Relaxed structures from a DFT study of SiF2I adsorbed on Co/Si-terminated CoSi(100)

They can include metastable forms and reference structures, such as a clean host or a free molecule. Learned potentials proposed many of the starting structures, and made any amorphous part.

A slab (Co48F2ISi49), relaxed in rev-vdW-DF2 with the first 48 atoms held:
100
Lattice="12.4992 0 0 -3.1248 9.3744 0 0 0 22.5" pbc="T T F"
Co 0 2.219 6
Co 6.25 2.219 6
Co 3.125 5.344 6
Co 9.374 5.344 6
Co 0 8.469 6
Co 6.25 8.469 6
Si 0.983 0 6.055
Si 7.232 0 6.055
Si 4.107 3.125 6.055
Si 10.357 3.125 6.055
Si 0.983 6.25 6.055
Si 7.232 6.25 6.055
Si 4.687 0.58 6.874
Si 10.937 0.58 6.874
Co 2.468 1.562 6.929
Co 8.718 1.562 6.929
Si 1.562 3.704 6.874
Si 7.812 3.704 6.874
Co -0.657 4.687 6.929
Co 5.593 4.687 6.929
Si -1.562 6.829 6.874
Si 4.687 6.829 6.874
Co 2.468 7.812 6.929
Co 8.718 7.812 6.929
Co 4.687 2.468 8.21
Co 10.937 2.468 8.21
Co 1.562 5.593 8.21
Co 7.812 5.593 8.21
Co -1.562 8.718 8.21
Co 4.687 8.718 8.21
Si 0.58 1.562 8.264
Si 6.829 1.562 8.264
Si 3.704 4.687 8.264
Si 9.954 4.687 8.264
Si 0.58 7.812 8.264
Si 6.829 7.812 8.264
Co 5.344 0 9.139
Co 11.594 0 9.139
Si 3.125 0.983 9.084
Si 9.374 0.983 9.084
Co 2.219 3.125 9.139
Co 8.469 3.125 9.139
Si 0 4.107 9.084
Si 6.25 4.107 9.084
Co -0.906 6.25 9.139
Co 5.344 6.25 9.139
Si 3.125 7.232 9.084
Si 9.374 7.232 9.084
Co 0.024 2.218 10.42
Co 6.264 2.218 10.428
Co 3.135 5.339 10.431
Co 9.384 5.338 10.413
Co 0.018 8.466 10.423
Co 6.26 8.479 10.431
Si 7.231 0.008 10.505
Si 4.111 3.118 10.499
Si 10.365 3.119 10.475
Si 0.983 6.254 10.497
Si 7.23 6.251 10.478
Si -2.133 9.367 10.489
Si 4.697 0.563 11.311
Si 10.951 0.565 11.304
Co 2.493 1.526 11.316
Si 1.578 3.687 11.305
Si 7.821 3.694 11.323
Co -0.64 4.67 11.312
Co 5.608 4.662 11.312
Si -1.542 6.815 11.302
Si 4.688 6.82 11.307
Co 2.477 7.784 11.322
Co 8.729 7.791 11.293
Co 8.726 1.565 11.35
Co 4.75 2.487 12.623
Co 11.003 2.474 12.575
Co 1.592 5.604 12.615
Co 7.851 5.629 12.588
Co -1.522 8.702 12.606
Co 4.728 8.735 12.619
Si 9.961 4.644 12.746
Si 0.62 1.522 12.842
Si 3.726 4.668 12.845
Si 6.851 7.796 12.838
Si 6.876 1.55 12.892
Si 0.587 7.748 12.924
Co 2.217 3.057 13.41
Co 5.335 6.192 13.42
Si 9.445 7.181 13.434
Co 2.207 9.317 13.412
Co 8.467 9.311 13.42
Si 3.226 0.927 13.47
Si 9.483 0.94 13.481
Co 8.515 3.066 13.524
Si 0.101 4.033 13.469
Si 6.354 4.081 13.464
Co -0.957 6.081 13.523
Si 3.213 7.189 13.477
Si -1.421 5.637 15.627
I 9.178 3.685 15.968
F -2.16 6.741 16.549
F -0.327 5.025 16.643

A slab (Co48F2ISi49), relaxed in rev-vdW-DF2 with the first 48 atoms held:
100
Lattice="12.4992 0 0 -3.1248 9.3744 0 0 0 22.5" pbc="T T F"
Co 0 2.219 6
Co 6.25 2.219 6
Co 3.125 5.344 6
Co 9.374 5.344 6
Co 0 8.469 6
Co 6.25 8.469 6
Si 0.983 0 6.055
Si 7.232 0 6.055
Si 4.107 3.125 6.055
Si 10.357 3.125 6.055
Si 0.983 6.25 6.055
Si 7.232 6.25 6.055
Si 4.687 0.58 6.874
Si 10.937 0.58 6.874
Co 2.468 1.562 6.929
Co 8.718 1.562 6.929
Si 1.562 3.704 6.874
Si 7.812 3.704 6.874
Co -0.657 4.687 6.929
Co 5.593 4.687 6.929
Si -1.562 6.829 6.874
Si 4.687 6.829 6.874
Co 2.468 7.812 6.929
Co 8.718 7.812 6.929
Co 4.687 2.468 8.21
Co 10.937 2.468 8.21
Co 1.562 5.593 8.21
Co 7.812 5.593 8.21
Co -1.562 8.718 8.21
Co 4.687 8.718 8.21
Si 0.58 1.562 8.264
Si 6.829 1.562 8.264
Si 3.704 4.687 8.264
Si 9.954 4.687 8.264
Si 0.58 7.812 8.264
Si 6.829 7.812 8.264
Co 5.344 0 9.139
Co 11.594 0 9.139
Si 3.125 0.983 9.084
Si 9.374 0.983 9.084
Co 2.219 3.125 9.139
Co 8.469 3.125 9.139
Si 0 4.107 9.084
Si 6.25 4.107 9.084
Co -0.906 6.25 9.139
Co 5.344 6.25 9.139
Si 3.125 7.232 9.084
Si 9.374 7.232 9.084
Co 0.007 2.229 10.432
Co 6.264 2.213 10.429
Co 3.144 5.344 10.424
Co 9.384 5.34 10.419
Co 0.015 8.467 10.413
Co 6.265 8.463 10.431
Si 0.983 0.004 10.478
Si 7.235 0.001 10.492
Si 4.112 3.119 10.49
Si 10.354 3.13 10.507
Si 0.988 6.247 10.48
Si 7.238 6.24 10.502
Si 4.708 0.565 11.323
Si 10.943 0.566 11.31
Co 2.476 1.545 11.292
Co 8.729 1.529 11.319
Si 1.566 3.691 11.311
Si 7.824 3.688 11.31
Co 5.619 4.649 11.315
Co -0.657 4.688 11.347
Si -1.555 6.823 11.298
Si 4.709 6.81 11.299
Co 2.49 7.798 11.316
Co 8.738 7.783 11.316
Co 4.721 2.473 12.614
Co 10.982 2.481 12.623
Co 1.616 5.603 12.586
Co 7.882 5.609 12.631
Co -1.521 8.746 12.586
Co 4.731 8.726 12.609
Si 0.603 1.546 12.842
Si 3.736 4.649 12.839
Si 0.588 7.779 12.752
Si 6.857 7.785 12.846
Si 6.832 1.499 12.897
Si 10.008 4.665 12.918
Si 3.185 0.947 13.431
Co 2.199 3.072 13.431
Co 8.46 3.059 13.405
Co 5.347 6.177 13.405
Si 3.239 7.147 13.448
Co 8.47 9.302 13.424
Si 9.467 0.933 13.472
Si 6.354 4.046 13.468
Si 0.092 4.09 13.507
Co -0.848 6.197 13.499
Si 9.502 7.189 13.467
Co 2.176 9.225 13.502
Si -0.412 6.665 15.596
I 1.584 8.604 15.983
F -1.493 7.404 16.54
F 0.259 5.601 16.605

A slab (Co48F2ISi49), relaxed in rev-vdW-DF2 with the first 48 atoms held:
100
Lattice="12.4992 0 0 -3.1248 9.3744 0 0 0 22.5" pbc="T T F"
Co 0 2.219 6
Co 6.25 2.219 6
Co 3.125 5.344 6
Co 9.374 5.344 6
Co 0 8.469 6
Co 6.25 8.469 6
Si 0.983 0 6.055
Si 7.232 0 6.055
Si 4.107 3.125 6.055
Si 10.357 3.125 6.055
Si 0.983 6.25 6.055
Si 7.232 6.25 6.055
Si 4.687 0.58 6.874
Si 10.937 0.58 6.874
Co 2.468 1.562 6.929
Co 8.718 1.562 6.929
Si 1.562 3.704 6.874
Si 7.812 3.704 6.874
Co -0.657 4.687 6.929
Co 5.593 4.687 6.929
Si -1.562 6.829 6.874
Si 4.687 6.829 6.874
Co 2.468 7.812 6.929
Co 8.718 7.812 6.929
Co 4.687 2.468 8.21
Co 10.937 2.468 8.21
Co 1.562 5.593 8.21
Co 7.812 5.593 8.21
Co -1.562 8.718 8.21
Co 4.687 8.718 8.21
Si 0.58 1.562 8.264
Si 6.829 1.562 8.264
Si 3.704 4.687 8.264
Si 9.954 4.687 8.264
Si 0.58 7.812 8.264
Si 6.829 7.812 8.264
Co 5.344 0 9.139
Co 11.594 0 9.139
Si 3.125 0.983 9.084
Si 9.374 0.983 9.084
Co 2.219 3.125 9.139
Co 8.469 3.125 9.139
Si 0 4.107 9.084
Si 6.25 4.107 9.084
Co -0.906 6.25 9.139
Co 5.344 6.25 9.139
Si 3.125 7.232 9.084
Si 9.374 7.232 9.084
Co -0.003 2.212 10.442
Co 6.264 2.213 10.422
Co 3.133 5.34 10.422
Co 9.381 5.331 10.426
Co 0.011 8.468 10.425
Co 6.268 8.484 10.432
Si 0.984 0.004 10.5
Si 7.235 0.006 10.49
Si 4.109 3.121 10.491
Si 10.359 3.12 10.505
Si 0.979 6.25 10.49
Si 7.231 6.252 10.478
Si 4.696 0.572 11.3
Si 10.959 0.587 11.307
Co 2.499 1.539 11.311
Si 1.573 3.695 11.296
Si 7.814 3.685 11.322
Co -0.646 4.65 11.328
Co 5.599 4.662 11.294
Si -1.557 6.832 11.287
Si 4.689 6.814 11.295
Co 2.478 7.788 11.306
Co 8.731 7.786 11.297
Co 8.739 1.571 11.354
Co 4.762 2.504 12.621
Co 1.613 5.624 12.602
Co 7.818 5.583 12.59
Co -1.515 8.74 12.62
Co 4.714 8.712 12.594
Si 6.864 1.54 12.816
Co 11.007 2.507 12.756
Si 3.733 4.685 12.847
Si 9.93 4.725 12.762
Si 0.644 1.531 12.865
Si 0.611 7.802 12.863
Si 6.876 7.761 12.854
Si 9.428 0.808 13.424
Co 2.234 3.075 13.393
Co -0.926 6.207 13.374
Co 5.332 6.202 13.407
Co 2.217 9.331 13.401
Co 8.452 9.329 13.398
Si 3.235 0.953 13.474
Si 0.147 4.079 13.459
Si 6.288 4.09 13.493
Si 3.206 7.192 13.469
Si 9.452 7.193 13.454
Co 8.56 2.998 13.604
Si 10.396 2.887 14.912
F 10.772 4.178 15.823
I 7.351 3.348 15.893
F 10.657 1.733 16.014
